Relaxed structures: Cmcm ZrSi2(001) on P21/c ZrO2(110)

4 cells of ZrSi2(001) on 3 of ZrO2(110), with [3-10] along [1-1-1]; the film is strained by +4.5% and +1.8% in the plane and −1.7% along its normal. The learned potential PET-MAD placed the film on the substrate, for up to three pairs of terminations. DFT then relaxed up to 6 Å on each side of the interface, with the rest of the substrate held and the rest of the film rigid, and the same atoms of each slab alone.

The strained slab of Cmcm ZrSi2(001) alone (56 Si and 28 Zr atoms), relaxed in r2SCAN+rVV10:
84
Lattice="-6.1488 7.2795 0 -9.8057 -7.2795 0 0 0 25.6" pbc="T T F"
Si -12.873 -2.306 7.25
Si -4.896 -2.307 7.25
Si -11.959 1.333 7.25
Si -3.982 1.333 7.25
Si -9.701 -6.946 7.52
Zr -11.328 -4.615 7.502
Si -8.787 -3.307 7.52
Zr -10.414 -0.975 7.502
Zr -2.436 -0.975 7.502
Si -7.873 0.333 7.52
Zr -9.499 2.664 7.502
Si -6.958 3.973 7.52
Si -9.118 -5.15 9.138
Zr -6.475 -3.853 9.084
Si -8.204 -1.51 9.138
Zr -13.538 -0.213 9.084
Zr -5.561 -0.213 9.084
Si -7.29 2.13 9.138
Zr -4.647 3.427 9.084
Si -6.375 5.769 9.138
Si -11.669 -2.596 9.23
Si -3.692 -2.596 9.23
Si -10.755 1.044 9.23
Si -2.778 1.044 9.23
Si -9.585 -6.969 10.987
Zr -11.274 -4.624 11.017
Si -8.671 -3.329 10.987
Si -13.21 -2.232 10.978
Si -5.233 -2.232 10.978
Zr -10.36 -0.984 11.017
Zr -2.383 -0.984 11.017
Si -7.756 0.311 10.987
Si -12.296 1.408 10.978
Si -4.319 1.408 10.978
Zr -9.446 2.655 11.017
Si -6.842 3.951 10.987
Si -9.128 -5.143 12.803
Zr -6.529 -3.845 12.801
Si -11.668 -2.593 12.801
Si -3.691 -2.594 12.801
Si -8.214 -1.503 12.803
Zr -13.592 -0.205 12.801
Zr -5.614 -0.205 12.801
Si -10.754 1.046 12.801
Si -2.776 1.046 12.801
Si -7.299 2.136 12.803
Zr -4.7 3.435 12.801
Si -6.385 5.776 12.803
Si -9.577 -6.966 14.567
Zr -11.266 -4.624 14.578
Si -8.663 -3.326 14.567
Si -13.244 -2.222 14.61
Si -5.267 -2.222 14.61
Zr -10.352 -0.985 14.578
Zr -2.375 -0.985 14.578
Si -7.749 0.314 14.567
Si -12.33 1.418 14.61
Si -4.353 1.418 14.61
Zr -9.438 2.655 14.578
Si -6.835 3.954 14.567
Si -9.117 -5.146 16.432
Si -11.71 -2.582 16.364
Si -3.733 -2.582 16.364
Si -8.203 -1.506 16.432
Si -10.796 1.057 16.364
Si -2.819 1.057 16.364
Si -7.289 2.134 16.432
Si -6.375 5.773 16.432
Zr -6.49 -3.852 16.508
Zr -13.553 -0.213 16.508
Zr -5.575 -0.213 16.508
Zr -4.661 3.427 16.508
Si -9.708 -6.935 18.041
Si -8.794 -3.295 18.041
Si -7.879 0.345 18.041
Si -6.965 3.984 18.041
Zr -11.303 -4.614 18.077
Zr -10.389 -0.975 18.077
Zr -2.412 -0.975 18.077
Zr -9.475 2.665 18.077
Si -12.862 -2.302 18.376
Si -4.885 -2.302 18.376
Si -11.948 1.338 18.376
Si -3.971 1.338 18.376
